Crystal record: NaPrRuH6 (P4/nmm)

This crystal was built from NaLaRuH6 (F-43m; itself a constructed crystal) by replacing La by Pr, then rearranging the Na and Pr atoms into a pattern of space group P4/nmm.

Method
VASP relaxed the cell in PBEsol, with PBE PAW potentials (H, Na_pv, Ru_pv, Pr), a 520 eV cutoff, Gaussian smearing of 0.1 eV. That geometry also served for the hybrid HSE06 (VASP). A copy was also relaxed with the machine-learned potential PET-OMat-S.

Computing times, on virtual CPUs of a shared Intel Xeon server
Method | k-points | One run
PBEsol (VASP) | 6×6×4 | not given
r2SCAN (VASP) | 6×6×4 | not given
r2SCAN+SOC (VASP) | 6×6×4 | not given
HSEsol (VASP) | 3×3×2 | not given
HSE06 (VASP) | 6×6×4 | not given
PET-OMat-S | n/a | under 1 s on 1 CPU
PBEsol+DMFT (w2dynamics) | 8×8×6 | 14 min on 8 CPUs
One run is the wall time to compute the 18-atom cell from scratch, at fixed geometry with those k-points, plus any analysis of its bands, orbitals and charges, which differs between methods. HSE06 (VASP) takes its exact exchange from every second k-point along each axis. DMFT's k-points and times are for primitive cells, which can have fewer atoms, and one run covers its bands and all the iterations of its loop.

PBEsol: Without U the 4f levels lie too near the Fermi level. HSE06: An open 4f shell can settle in one of several states. Bulk NaPrRuH6 (P4/nmm order) was computed with parallel spins. At its relaxed geometry under PBEsol, one antiparallel start ends about 65 meV per magnetic atom higher, and no other order was tried. A review of the runs doubts the band gap from HSEsol (VASP), as the k-points may have missed a band edge, or a crossing of bands.

Structure
The crystal is tetragonal, P4/nmm (No. 129, origin choice 1), with a = 5.143 Å, c = 7.215 Å. Its sites are H 8j (0.235, 0.265, 0.268), 2c (1/2, 0, 0.477), 2c (0, 1/2, 0.050); Na 2a (0, 0, 0); Pr 2b (0, 0, 1/2); Ru 2c (0, 1/2, 0.281).

Stability
At 0 K, PET-OMat-S finds no imaginary vibration in a supercell of 72 atoms. In PBEsol another ordering, of space group F-43m, lies 12 meV/atom lower.

Properties
Band gap (eV): PBEsol gives 0.00, HSE06 gives 3.56
Formation energy (eV/atom): PBEsol gives −0.480, PET-OMat-S gives −0.471
Spin moment per atom (μB): PBEsol gives 0.22, HSE06 gives 0.22
Volume per atom (Å³): PBEsol gives 10.60, PET-OMat-S gives 11.36

It has no band gap in PBEsol. Dynamical mean-field theory (PBEsol+DMFT in w2dynamics; U = 4.7 eV and J = 0.62 eV on Ru d; no 4f states) describes the paramagnet at 600 K. Such results depend on U and J, and a gap is typically 0.6 eV off. The paramagnet is an insulator, whose states are 86% Ru d just below the gap and 33% just above. It has a gap of about 2.3 eV and no large unscreened d moment.